Relaxed structures from a DFT study of these cases:
- Al on Ga's site with added F near the interface of amorphous Al2O3 on amorphous InGaZnO4
- Al on Ga's site near the interface of amorphous Al2O3 on amorphous InGaZnO4

They can include metastable forms and reference structures, such as a clean host or a free molecule. Learned potentials proposed many of the starting structures, and made any amorphous part.

A periodic cell (Al53FGa19In20O158Zn20, net moment 1 μB), relaxed in r2SCAN:
271
Lattice="11 0 0 0 11 0 0 0 25.6374" pbc="T T T"
O 7.591 9.477 0.217
O 0.288 9.911 0.223
Ga 8.294 3.732 0.314
In 2.57 3.939 0.49
O 5.713 7.156 0.616
Zn 6.952 0.248 0.674
Zn 3.564 0.544 0.689
In 3.586 7.494 1.05
Ga 5.696 5.282 1.081
O 8.974 5.302 1.084
O 1.399 7.705 1.106
In 9.426 9.085 1.062
O 5.859 3.212 1.176
In 10.955 6.13 1.175
O 3.841 5.372 1.303
O 3.375 9.772 1.528
O 3.065 2.209 1.632
O 9.075 2.636 1.604
Zn 10.975 2.874 1.639
O 0.403 0.957 1.743
Zn 1.5 9.636 1.81
O 0.925 4.439 2.187
O 5.817 0.28 2.311
O 9.633 7.501 2.506
O 8.81 10.573 2.494
Ga 5.817 2.1 2.582
O 6.397 5.526 2.863
Zn 8.434 5.782 2.946
O 4.344 7.665 3.041
Ga 10.386 0.284 3.109
Ga 2.825 2.023 3.431
O 0.399 9.681 3.431
In 4.338 9.857 3.412
Zn 8.862 2.846 3.512
O 1.079 6.7 3.644
O 7.178 2.049 3.821
O 4.587 2.66 3.879
Ga 10.737 7.935 3.93
O 2.929 0.318 4.017
Zn 4.98 4.673 3.963
Ga 1.329 4.862 3.974
Zn 2.909 7.091 4.225
In 7.408 10.917 4.177
O 9.336 4.527 4.261
In 6.02 7.309 4.329
O 1.63 2.988 4.419
O 6.073 9.371 4.41
O 10.111 1.449 4.511
O 3.197 5.165 4.552
Zn 1.677 10.104 4.901
O 7.899 6.878 5.04
O 3.06 8.8 5.055
Ga 5.617 2.396 5.532
O 6.114 4.194 5.538
O 8.756 10.076 5.575
Zn 0.063 2.993 5.706
O 10.608 8.075 5.701
O 6.496 0.871 5.94
O 0.825 4.948 5.892
In 8.245 4.971 5.962
O 5.007 6.838 6.149
In 2.722 4.039 6.379
In 9.787 0.542 6.543
O 4.013 2.301 6.575
O 1.034 10.633 6.572
In 8.692 8.215 6.655
Zn 0.291 6.602 6.774
In 3.805 8.316 6.948
Zn 2.606 0.89 7.078
O 9.659 2.616 7.069
O 1.381 2.57 7.277
Zn 5.582 5.385 7.351
O 9.395 6.214 7.367
O 4.119 10.404 7.351
O 1.693 7.853 7.614
In 6.286 10.824 7.694
O 7.344 4.445 7.786
O 7.016 8.826 7.833
Al 0.766 9.437 7.936
O 3.922 4.504 8.037
O 8.32 0.453 8.2
O 10.161 8.735 8.43
F 10.832 0.063 8.45
In 7.976 2.583 8.516
Ga 4.279 2.702 8.545
O 5.956 1.901 8.625
In 0.153 3.115 8.891
Zn 8.457 5.544 9.002
O 3.178 1.204 9.117
O 4.12 8.348 9.082
O 5.88 6.129 9.243
Ga 3.769 10.253 9.245
O 1.854 9.851 9.364
Zn 2.2 7.661 9.57
O 9.32 3.863 9.663
In 6.244 8.164 9.652
O 5.572 10.433 9.88
In 9.298 0.058 10.034
Zn 1.473 0.62 10.136
O 1.606 3.939 10.149
Ga 9.963 7.895 10.062
O 8.287 7.075 10.226
O 10.751 1.576 10.309
Ga 4.665 5.285 10.305
O 4.478 3.422 10.389
O 0.49 6.98 10.441
Zn 5.963 1.344 10.544
O 7.903 1.546 10.631
O 3.189 6.426 10.757
O 9.766 9.411 11.216
Ga 2.852 3.017 11.251
In 9.21 2.753 11.678
In 1.313 5.47 11.656
O 2.204 1.39 11.751
O 3.384 9.356 11.823
Zn 7.551 6.272 11.946
O 5.456 5.922 11.98
Ga 4.232 7.525 11.954
O 5.901 8.487 11.951
O 5.164 1.252 12.274
Zn 5.03 10.343 12.303
O 10.819 3.861 12.354
O 8.26 4.555 12.419
O 2.834 4.259 12.592
O 10.14 1.122 12.878
Ga 9.807 8.955 13.032
Ga 0.976 1.224 13.093
O 8.32 7.764 13.173
Ga 2.313 9.125 13.322
Zn 4.393 4.919 13.413
O 0.556 8.295 13.403
O 3.274 7.335 13.492
Ga 5.944 2.051 13.686
O 0.588 5.649 13.661
Ga 6.714 8.454 13.747
O 7.796 2.192 13.776
O 5.924 3.872 13.974
O 6.275 10.205 14.046
O 1.548 10.732 13.957
Al 7.801 4.06 14.066
Al 0.095 4.056 14.21
O 1.041 2.566 14.302
O 9.49 9.926 14.549
Al 0.666 7.03 14.662
In 9.303 1.063 14.818
O 9.449 3.809 14.894
O 7.504 5.593 15.029
O 3.147 9.224 15.098
O 5.762 7.614 15.205
O 4.16 5.7 15.342
Al 3.684 7.509 15.311
O 5.348 1.467 15.382
O 10.221 7.235 15.623
O 2.007 6.787 15.735
Al 1.987 10.419 15.695
Al 6.197 10.931 15.653
O 3.103 3.41 15.844
Al 5.865 5.693 15.81
Al 9.835 8.981 16.013
Al 1.441 2.532 16.076
O 0.704 4.288 16.054
Al 2.499 5.064 16.084
Al 8.655 6.495 16.076
O 7.84 0.295 16.232
O 2.267 1.007 16.309
Al 4.618 2.758 16.427
O 8.204 8.259 16.356
O 0.466 9.664 16.377
O 10.564 1.883 16.467
Al 9.796 3.549 16.703
O 5.772 4.102 16.761
O 5.539 9.757 16.782
Al 6.527 8.229 16.925
O 8.934 5.135 17.21
O 8.081 2.791 17.255
O 3.989 7.661 17.293
O 6.68 6.397 17.353
Al 7.289 4.313 17.636
O 2.731 10.151 17.665
Al 7.902 1.133 17.791
Al 4.204 9.312 17.843
O 4.307 1.936 17.94
O 2.536 5.219 17.857
O 1.554 2.596 18.058
Al 0.979 9.579 18.096
Al 2.641 1.059 18.152
Al 2.757 6.882 18.338
O 10.328 3.509 18.505
Al 10.904 1.791 18.649
O 1.39 7.944 18.559
O 10.211 9.098 18.604
O 6.487 0.523 18.651
Al 1.173 4.314 18.652
O 6.756 8.505 18.707
O 0.895 0.217 18.826
O 9.34 0.809 18.756
O 0.124 5.747 18.884
Al 7.215 6.794 19.146
Al 9.466 5.048 19.224
O 7.478 4.736 19.339
O 8.951 6.834 19.334
Al 10.708 7.437 19.284
Al 5.122 1.504 19.483
O 4.556 9.342 19.626
Al 9.483 10.304 19.675
Al 6.386 9.963 19.799
O 3.342 0.875 19.889
O 3.47 6.74 19.953
O 5.957 6.385 20.336
O 0.462 1.923 20.448
O 1.885 4.251 20.351
O 6.001 2.795 20.45
O 7.995 10.184 20.52
Al 0.985 0.206 20.727
Al 4.856 7.759 20.743
Al 6.162 4.619 20.788
O 2.061 9.754 20.839
O 5.57 0.344 20.884
O 9.787 4.702 20.949
O 0.121 7.466 21.009
Al 3.758 10.454 20.958
Al 2.964 5.476 21.067
O 10.449 10.391 21.098
O 6.215 8.772 21.448
Al 1.311 3.002 21.486
O 4.389 4.562 21.622
Al 6.606 1.651 21.821
Al 0.074 5.777 21.829
Al 1.67 8.176 21.778
O 3.628 8.274 21.997
Al 7.596 9.612 22.145
O 8.273 2.333 22.243
O 1.848 6.287 22.167
O 7.197 4.854 22.296
Al 8.876 4.191 22.392
O 1.017 0.476 22.538
O 2.708 2.456 22.495
O 0.461 3.985 22.647
O 3.872 10.93 22.764
Al 4.156 3.37 22.915
Al 10.616 10.247 22.883
O 6.989 0.097 23.009
O 9.068 9.073 22.991
O 5.622 2.401 23.122
O 9.796 5.936 23.094
Al 2.483 0.861 23.318
O 0.773 8.861 23.271
O 5.032 6.434 23.547
Al 4.159 7.906 23.622
Al 6.582 5.753 23.708
Al 5.353 10.825 23.748
Al 9.285 7.459 23.767
Al 8.714 1.721 23.867
O 10.005 0.53 24.183
O 9.317 3.537 24.193
O 7.585 7.159 24.184
O 5.375 9.116 24.244
Al 0.098 3.936 24.337
O 4.064 3.477 24.68
O 2.833 8.028 24.738
O 2.157 0.544 24.976
Al 5.72 2.647 25.02
Al 1.05 8.382 25.005
O 6.69 4.589 25.084
O 5.199 0.816 25.221
O 7.51 1.946 25.172
O 0.997 5.147 25.219
O 10.271 7.66 25.228
Al 6.576 8.219 25.201
O 0.577 2.573 25.343
Al 0.45 0.742 25.51

A periodic cell (Al53FGa19In20O158Zn20, net moment 1 μB), relaxed in r2SCAN:
271
Lattice="11 0 0 0 11 0 0 0 25.6374" pbc="T T T"
O 7.556 9.46 0.205
O 0.272 9.9 0.199
Ga 8.289 3.772 0.288
In 2.551 3.928 0.471
Zn 6.963 0.259 0.601
Zn 3.541 0.544 0.661
O 5.679 7.177 0.662
In 3.536 7.47 1.029
In 9.403 9.059 1.018
Ga 5.671 5.286 1.09
O 8.929 5.348 1.085
O 1.361 7.699 1.126
O 5.813 3.22 1.162
In 10.92 6.12 1.193
O 3.812 5.369 1.284
O 3.343 9.747 1.489
O 3.073 2.209 1.632
O 9.069 2.67 1.567
Zn 10.971 2.874 1.611
O 0.397 0.954 1.704
Zn 1.46 9.643 1.791
O 0.897 4.439 2.207
O 5.81 0.257 2.276
O 8.794 10.602 2.366
Ga 5.788 2.094 2.547
O 9.623 7.538 2.544
O 6.364 5.54 2.877
Ga 10.346 0.299 3.047
Zn 8.401 5.827 2.966
O 4.305 7.614 3.064
Ga 2.834 2.031 3.431
O 0.376 9.717 3.444
In 4.286 9.844 3.35
Zn 8.831 2.921 3.466
O 1.041 6.691 3.726
O 7.181 2.014 3.753
O 4.611 2.624 3.898
O 2.906 0.307 3.969
Zn 5.01 4.639 4.001
Ga 1.25 4.825 4.008
Ga 10.72 7.968 3.978
In 7.326 10.833 3.957
O 9.346 4.59 4.204
Zn 2.903 6.995 4.23
O 10.08 1.486 4.418
O 1.623 2.955 4.433
In 5.997 7.294 4.409
O 5.973 9.364 4.404
O 3.19 5.105 4.522
O 2.997 8.745 4.919
Zn 1.619 10.15 4.875
O 7.88 6.847 5.089
O 8.686 9.996 5.337
Ga 5.73 2.385 5.527
O 6.196 4.182 5.542
Zn 0.078 2.892 5.753
O 10.665 8.175 5.772
O 0.833 4.911 5.921
O 6.76 0.93 5.967
In 8.338 4.877 6.02
In 9.118 0.788 6.243
O 4.9 6.886 6.179
In 2.749 3.994 6.374
O 4.123 2.279 6.569
In 8.688 8.232 6.603
O 9.348 2.857 6.749
O 1.903 10.255 6.691
Zn 0.32 6.581 6.786
In 3.669 8.424 6.932
Zn 2.807 0.895 7.089
O 1.386 2.508 7.244
F 10.788 0.001 7.37
Zn 5.593 5.481 7.415
O 9.441 6.293 7.376
O 4.381 10.397 7.359
O 1.626 7.785 7.679
In 6.375 10.838 7.739
O 7.346 4.556 7.876
O 7.156 8.856 7.9
Al 0.784 9.476 7.874
O 3.969 4.483 7.985
O 8.348 0.541 8.178
Ga 4.389 2.741 8.589
In 8.024 2.67 8.578
O 6.043 1.915 8.675
O 10.194 9.026 8.692
In 0.327 3.088 8.959
Zn 8.572 5.591 9.024
O 3.299 1.2 9.118
O 4.099 8.377 9.065
Ga 3.85 10.266 9.231
O 5.839 6.197 9.297
O 1.869 9.865 9.334
O 9.478 3.856 9.594
Zn 2.203 7.681 9.608
In 6.264 8.199 9.69
O 10.91 1.307 9.946
O 5.654 10.407 9.909
In 9.426 10.905 9.851
O 1.802 3.962 10.062
Zn 1.64 0.542 10.216
Ga 9.998 7.928 10.19
O 8.33 7.074 10.267
O 4.565 3.466 10.404
Ga 4.689 5.327 10.404
O 0.504 6.96 10.461
Zn 6.146 1.28 10.59
O 8.083 1.504 10.586
O 3.194 6.459 10.798
Ga 2.941 3.029 11.256
O 9.747 9.422 11.324
In 1.286 5.401 11.644
In 9.245 2.789 11.707
O 2.242 1.435 11.782
O 3.37 9.391 11.851
Zn 7.579 6.265 11.989
Ga 4.22 7.553 12.002
O 5.89 8.505 11.975
O 5.454 5.955 12.057
O 10.976 3.745 12.175
O 5.222 1.263 12.255
O 8.16 4.502 12.391
Zn 5.016 10.358 12.36
O 2.891 4.279 12.578
O 10.167 1.157 12.884
Ga 0.991 1.318 13.122
Ga 9.802 8.964 13.113
O 8.314 7.756 13.225
Ga 2.287 9.145 13.35
O 0.554 8.288 13.445
Zn 4.398 4.941 13.474
O 3.259 7.368 13.531
Ga 5.947 2.053 13.71
O 0.644 5.607 13.708
O 7.798 2.194 13.824
Ga 6.704 8.455 13.77
Al 0.017 4.007 13.93
O 5.899 3.86 14.026
O 1.537 10.78 13.953
Al 7.781 4.066 14.062
O 6.263 10.212 14.06
O 1.041 2.649 14.365
O 9.49 9.931 14.621
Al 0.669 7.002 14.688
In 9.31 1.058 14.834
O 9.49 3.871 14.85
O 7.485 5.593 15.037
O 3.133 9.257 15.12
O 5.749 7.629 15.223
Al 3.671 7.535 15.342
O 5.322 1.463 15.39
O 4.15 5.721 15.367
O 10.225 7.242 15.647
Al 1.97 10.458 15.688
Al 6.19 10.94 15.668
Al 5.853 5.7 15.839
O 2 6.8 15.783
O 3.086 3.43 15.867
Al 1.414 2.558 16.128
Al 2.495 5.081 16.131
Al 8.657 6.495 16.061
Al 9.838 8.982 16.097
O 7.828 0.293 16.245
O 2.258 1.031 16.321
Al 4.604 2.769 16.431
O 0.709 4.288 16.389
O 8.193 8.247 16.371
O 0.482 9.68 16.385
O 10.549 1.891 16.454
Al 9.851 3.592 16.683
O 5.758 4.107 16.782
O 5.537 9.771 16.798
Al 6.517 8.234 16.936
O 8.08 2.796 17.223
O 8.918 5.143 17.206
O 3.982 7.695 17.305
O 6.647 6.408 17.372
Al 7.291 4.302 17.631
O 2.731 10.183 17.701
Al 7.898 1.151 17.787
O 4.299 1.943 17.945
O 2.604 5.241 17.898
Al 4.201 9.341 17.854
O 1.539 2.559 18.117
Al 0.986 9.594 18.096
Al 2.637 1.068 18.165
Al 2.754 6.911 18.345
O 10.283 3.497 18.53
Al 1.128 4.34 18.5
O 10.172 9.093 18.538
O 1.378 7.963 18.576
O 6.483 0.541 18.66
Al 10.885 1.8 18.696
O 6.745 8.516 18.72
O 9.322 0.812 18.765
O 0.093 5.765 18.839
O 0.858 0.201 18.86
Al 7.197 6.796 19.144
Al 9.453 5.048 19.214
O 7.458 4.737 19.336
O 8.931 6.838 19.346
Al 10.685 7.438 19.262
Al 5.114 1.516 19.483
O 4.554 9.361 19.639
Al 9.473 10.295 19.654
Al 6.381 9.981 19.796
O 3.34 0.888 19.901
O 3.459 6.778 19.963
O 1.828 4.282 20.303
O 5.946 6.398 20.349
O 0.42 1.904 20.491
O 5.981 2.808 20.455
O 7.989 10.181 20.52
Al 0.957 0.192 20.741
Al 4.845 7.774 20.745
Al 6.144 4.63 20.773
O 5.57 0.357 20.893
O 9.771 4.711 20.942
O 2.056 9.757 20.851
Al 2.93 5.478 21.022
O 0.105 7.466 20.989
Al 3.746 10.466 20.955
O 10.432 10.348 21.09
Al 1.291 3.037 21.44
O 6.197 8.781 21.474
O 4.36 4.579 21.612
Al 6.589 1.666 21.816
Al 0.062 5.779 21.805
Al 1.658 8.167 21.761
O 3.615 8.274 22.006
Al 7.584 9.62 22.143
O 8.255 2.344 22.239
O 1.834 6.289 22.153
O 7.175 4.857 22.294
Al 8.859 4.201 22.377
O 2.675 2.458 22.468
O 0.986 0.436 22.558
O 0.454 3.998 22.635
O 3.855 10.942 22.76
Al 4.124 3.373 22.89
Al 10.594 10.221 22.876
O 6.98 0.103 23.023
O 9.044 9.07 23.002
O 5.6 2.414 23.115
O 9.781 5.934 23.085
Al 2.457 0.867 23.299
O 0.741 8.828 23.263
O 5.01 6.436 23.613
Al 4.126 7.904 23.624
Al 6.562 5.749 23.703
Al 5.334 10.822 23.736
Al 9.26 7.449 23.757
Al 8.692 1.724 23.858
O 9.976 0.528 24.185
O 9.303 3.546 24.19
O 7.562 7.151 24.194
Al 0.086 3.949 24.319
O 5.331 9.118 24.258
O 4.034 3.475 24.66
O 2.793 8.007 24.738
O 2.143 0.551 24.963
Al 5.694 2.655 25.001
Al 1.018 8.362 24.993
O 6.671 4.598 25.09
O 5.183 0.819 25.213
O 7.486 1.959 25.161
O 0.969 5.151 25.234
O 10.247 7.641 25.226
Al 6.532 8.207 25.195
O 0.577 2.58 25.32
Al 0.428 0.74 25.473

A periodic cell (Al53FGa19In20O158Zn20, charge -1), relaxed in r2SCAN:
271
Lattice="11 0 0 0 11 0 0 0 25.6374" pbc="T T T"
O 7.509 9.463 0.076
Ga 8.256 3.821 0.23
O 0.251 9.916 0.201
In 2.51 3.892 0.499
O 5.635 7.146 0.604
Zn 7.005 0.262 0.712
Zn 3.543 0.453 0.671
In 9.337 9.026 0.928
O 8.922 5.393 1.018
O 5.729 3.24 1.124
Ga 5.608 5.264 1.069
In 3.513 7.487 1.086
O 1.328 7.717 1.127
In 10.924 6.123 1.19
O 3.754 5.363 1.29
O 8.973 2.722 1.516
O 3.253 9.748 1.577
O 0.307 0.993 1.73
O 3.156 2.138 1.713
Zn 10.856 2.918 1.681
Zn 1.372 9.638 1.856
O 0.918 4.438 2.167
O 8.615 10.567 2.163
O 5.664 0.296 2.266
Ga 5.323 2.125 2.481
O 9.568 7.555 2.495
O 6.309 5.557 2.845
Zn 8.354 5.873 2.899
Ga 10.153 0.263 2.95
O 4.232 7.65 3.096
Zn 8.451 3.004 3.356
Ga 2.627 1.998 3.503
O 0.247 9.761 3.45
In 4.12 9.842 3.503
O 6.742 2.2 3.72
O 0.949 6.683 3.667
Ga 10.659 7.995 3.933
In 7.246 10.992 3.915
O 4.329 2.74 3.971
Zn 4.935 4.708 4.004
Ga 1.223 4.846 4.014
O 2.756 0.313 4.128
O 9.197 1.323 4.05
O 9.241 4.58 4.103
O 1.355 2.981 4.347
Zn 2.78 7.089 4.27
In 5.977 7.356 4.314
O 5.925 9.444 4.407
O 3.126 5.172 4.598
O 7.862 6.86 4.997
O 2.858 8.806 5.098
Zn 1.413 10.201 5.138
O 8.568 9.976 5.323
Ga 5.688 2.447 5.432
F 0.166 0.869 5.52
O 6.125 4.262 5.563
O 10.663 8.195 5.732
Zn 0.162 2.958 5.93
In 8.335 4.889 5.949
O 6.767 1.018 5.965
O 0.855 4.973 5.965
In 9.129 0.809 6.099
O 5.027 6.894 6.169
In 2.816 4.14 6.481
In 8.644 8.229 6.486
O 4.133 2.333 6.631
O 9.356 2.883 6.646
Zn 0.314 6.646 6.767
In 3.811 8.389 6.918
O 1.542 10.5 7.034
Zn 2.777 0.948 7.159
O 9.421 6.35 7.34
O 1.501 2.681 7.388
Zn 5.688 5.467 7.381
O 4.384 10.407 7.352
O 1.742 7.719 7.745
In 6.447 10.857 7.679
O 7.423 4.525 7.837
O 7.242 8.899 7.913
O 8.546 0.528 8.099
O 4.079 4.533 8.095
Al 1.03 9.328 8.159
In 8.136 2.647 8.494
Ga 4.481 2.728 8.587
O 6.149 1.893 8.67
O 10.374 9.146 8.788
Zn 8.58 5.613 8.991
O 4.261 8.331 9.037
In 0.422 3.148 9.104
O 3.417 1.181 9.177
Ga 3.975 10.232 9.237
O 6.026 6.169 9.322
O 9.52 3.848 9.599
Zn 2.393 7.575 9.648
O 2.087 9.746 9.564
In 6.376 8.196 9.685
O 0.06 1.227 9.798
O 5.763 10.396 9.908
In 9.496 10.917 9.891
O 1.932 3.994 10.146
Zn 1.777 0.53 10.225
Ga 10.117 7.946 10.242
O 8.456 7.088 10.276
O 4.688 3.435 10.437
Ga 4.831 5.301 10.387
O 0.613 6.954 10.502
Zn 6.218 1.282 10.574
O 8.17 1.483 10.564
O 3.34 6.412 10.841
Ga 3.069 3.023 11.313
O 9.814 9.426 11.377
In 9.256 2.804 11.725
In 1.398 5.4 11.712
O 2.306 1.443 11.807
O 3.506 9.35 11.924
Zn 7.659 6.279 11.984
Ga 4.345 7.524 12.046
O 6.012 8.484 11.993
O 5.566 5.936 12.077
O 0.015 3.737 12.169
O 5.309 1.246 12.253
O 8.205 4.506 12.411
Zn 5.13 10.339 12.369
O 2.957 4.239 12.659
O 10.213 1.143 12.866
Ga 1.04 1.299 13.122
Ga 9.872 8.955 13.158
O 8.402 7.73 13.271
Ga 2.36 9.111 13.36
Zn 4.473 4.948 13.485
O 3.327 7.315 13.546
O 0.619 8.263 13.477
Ga 6.002 2.04 13.718
O 0.677 5.587 13.743
O 7.855 2.183 13.814
Ga 6.788 8.433 13.799
Al 0.05 3.984 13.927
O 1.588 10.753 13.944
O 5.953 3.84 14.058
Al 7.822 4.061 14.076
O 6.341 10.192 14.079
O 1.054 2.62 14.378
Al 0.704 6.984 14.726
O 9.549 9.92 14.665
In 9.359 1.042 14.834
O 9.528 3.857 14.859
O 7.526 5.582 15.052
O 3.176 9.229 15.131
O 5.791 7.61 15.231
O 5.364 1.443 15.391
O 4.194 5.699 15.398
Al 3.717 7.508 15.356
O 10.269 7.233 15.695
Al 2.011 10.437 15.683
Al 6.234 10.922 15.679
O 2.045 6.779 15.803
O 3.118 3.408 15.874
Al 5.894 5.678 15.854
Al 1.446 2.541 16.135
Al 2.537 5.058 16.142
Al 8.693 6.487 16.077
Al 9.878 8.975 16.161
O 7.868 0.284 16.251
O 2.287 1.01 16.32
Al 4.639 2.749 16.432
O 0.744 4.271 16.4
O 8.219 8.235 16.376
O 0.537 9.661 16.39
O 10.579 1.874 16.468
Al 9.884 3.578 16.689
O 5.791 4.084 16.796
O 5.568 9.753 16.8
Al 6.544 8.215 16.942
O 8.111 2.78 17.228
O 8.946 5.125 17.214
O 4.018 7.678 17.317
O 6.677 6.391 17.381
Al 7.321 4.281 17.642
O 2.77 10.169 17.706
Al 7.921 1.137 17.794
O 4.325 1.92 17.94
O 2.634 5.223 17.91
Al 4.237 9.324 17.864
O 1.569 2.543 18.119
Al 1.033 9.584 18.1
Al 2.663 1.052 18.168
Al 2.779 6.896 18.349
O 10.31 3.483 18.531
Al 1.149 4.325 18.501
O 10.184 9.081 18.498
O 1.4 7.949 18.575
O 6.504 0.522 18.658
Al 10.908 1.783 18.687
O 6.767 8.501 18.722
O 9.346 0.794 18.765
O 0.112 5.754 18.824
O 0.881 0.189 18.852
Al 9.476 5.036 19.212
Al 7.214 6.78 19.154
O 7.479 4.724 19.341
O 8.95 6.828 19.341
Al 10.707 7.423 19.252
Al 5.131 1.495 19.483
O 4.571 9.342 19.645
Al 9.487 10.274 19.649
Al 6.395 9.959 19.807
O 3.358 0.873 19.898
O 3.469 6.766 19.972
O 1.822 4.276 20.307
O 5.952 6.38 20.343
O 5.993 2.79 20.443
O 0.429 1.892 20.482
O 8.006 10.166 20.519
Al 0.971 0.184 20.739
Al 6.144 4.608 20.769
Al 4.855 7.755 20.767
O 2.063 9.748 20.833
O 5.58 0.339 20.888
O 9.79 4.69 20.934
Al 2.932 5.466 21.026
O 0.117 7.456 20.979
Al 3.755 10.451 20.964
O 10.452 10.329 21.078
Al 1.282 3.028 21.444
O 6.216 8.764 21.464
O 4.356 4.55 21.591
Al 6.583 1.653 21.824
Al 0.071 5.767 21.809
Al 1.661 8.167 21.762
O 3.61 8.283 22.004
Al 7.589 9.618 22.149
O 8.25 2.329 22.233
O 1.841 6.284 22.155
O 7.178 4.841 22.274
Al 8.862 4.188 22.367
O 2.666 2.446 22.457
O 0.995 0.431 22.551
O 0.455 3.991 22.642
O 3.854 10.945 22.759
Al 4.106 3.366 22.891
Al 10.602 10.224 22.877
O 6.968 0.095 23.013
O 9.057 9.069 22.987
O 5.582 2.413 23.104
O 9.768 5.93 23.058
Al 2.457 0.867 23.313
O 0.758 8.837 23.259
O 4.993 6.421 23.527
Al 4.093 7.878 23.628
Al 6.544 5.739 23.671
Al 9.246 7.44 23.734
Al 5.33 10.806 23.752
Al 8.67 1.718 23.863
O 7.541 7.144 24.146
O 9.977 0.542 24.175
O 9.298 3.544 24.168
O 5.29 9.097 24.227
Al 0.082 3.95 24.331
O 3.989 3.455 24.655
O 2.784 8 24.76
O 2.127 0.574 24.98
Al 5.665 2.626 24.997
Al 1.013 8.378 25.003
O 7.449 1.951 25.138
O 6.649 4.599 25.056
O 5.151 0.806 25.207
O 0.959 5.169 25.212
O 10.245 7.644 25.184
Al 6.493 8.185 25.154
O 0.569 2.602 25.364
Al 0.41 0.758 25.502
